Relaxed point defects in GeMg2O4 (Fd-3m)

Each is one defect in a periodic cell, named by the atoms that it adds and removes. Nearby atoms may have rearranged, and its site needn't be the most stable one. Unless it was free, the lattice is the bulk crystal's, which may come from another functional.

N in place of one O atom (Ge12Mg24NO47, charge +1, atomic moments summing to 1.5 μB), loosely relaxed in r2SCAN:
84
Lattice="-8.2478 -4.1239 4.1239 -4.1239 4.1239 8.2478 -4.1239 8.2478 -4.1239" pbc="T T T"
Mg -4.135 6.163 -2.057
O -6.2 6.185 -2.042
O -10.316 4.075 -0.055
O -4.123 2.053 0.02
Mg -2.089 2.066 -0.012
Mg -8.251 4.125 -0.001
O -6.196 4.139 0.017
Mg -6.174 6.185 0.004
O -4.119 6.196 -0.008
O -6.181 8.239 -0.008
O -8.283 6.183 0.061
Ge -11.475 5.018 0.893
Ge -7.216 1.029 1.029
Ge -7.211 9.284 1.019
O -10.318 2.068 2.05
N -10.369 6.118 1.998
Mg -10.3 0.005 2.068
O -8.244 -0.006 2.07
O -4.136 -0.002 2.066
Mg -2.092 -0.014 2.064
O -2.058 2.046 2.053
O -6.19 2.068 2.074
Mg -4.125 2.061 2.066
O -12.423 4.075 2.053
Mg -6.176 4.124 2.059
O -4.124 4.114 2.062
O -8.281 4.185 2.058
Mg -8.116 6.236 2.111
O -6.142 6.184 2.053
O -8.241 8.256 2.083
Ge -5.165 -1.038 3.097
Ge -9.281 3.096 3.087
Ge -5.122 7.227 3.095
O -8.297 -2.072 4.071
O -10.298 -0.006 4.124
Mg -8.249 -0.005 4.12
O -8.247 2.062 4.121
Mg -6.194 2.073 4.115
O -4.138 2.062 4.118
Mg -12.369 4.124 4.117
O -6.186 4.127 4.107
Mg -4.123 4.123 4.113
O -10.31 4.185 4.087
O -12.307 6.182 4.085
O -8.243 6.214 4.125
O -6.174 8.249 4.129
O -10.285 8.256 4.127
Mg -8.223 8.265 4.145
O -8.244 10.314 4.124
O -6.193 -0.034 4.182
Mg -10.257 6.236 4.252
Ge -11.339 1.029 5.153
Ge -7.211 5.155 5.157
Ge -11.349 9.283 5.157
O -8.186 -0.034 6.175
Mg -6.137 0.128 6.231
O -10.294 2.068 6.178
Mg -8.253 2.073 6.175
O -6.203 2.099 6.165
O -12.35 4.139 6.172
Mg -10.309 4.124 6.192
O -8.261 4.127 6.182
O -4.115 4.129 6.172
O -14.41 6.185 6.168
Mg -12.364 6.185 6.194
O -10.315 6.184 6.226
O -6.183 6.195 6.185
O -12.376 8.239 6.187
O -8.24 8.249 6.194
Ge -9.271 -1.038 7.204
Ge -5.158 3.106 7.211
Ge -9.273 7.227 7.246
O -10.302 -0.002 8.232
O -12.348 2.053 8.245
Mg -10.302 2.06 8.243
O -8.25 2.062 8.23
O -10.307 4.114 8.244
Mg -8.256 4.123 8.245
Mg -14.425 6.163 8.233
O -12.377 6.197 8.25
O -6.196 4.13 8.253
Mg -10.304 -0.014 10.276
O -10.315 2.047 10.31
Mg -12.38 2.066 10.279
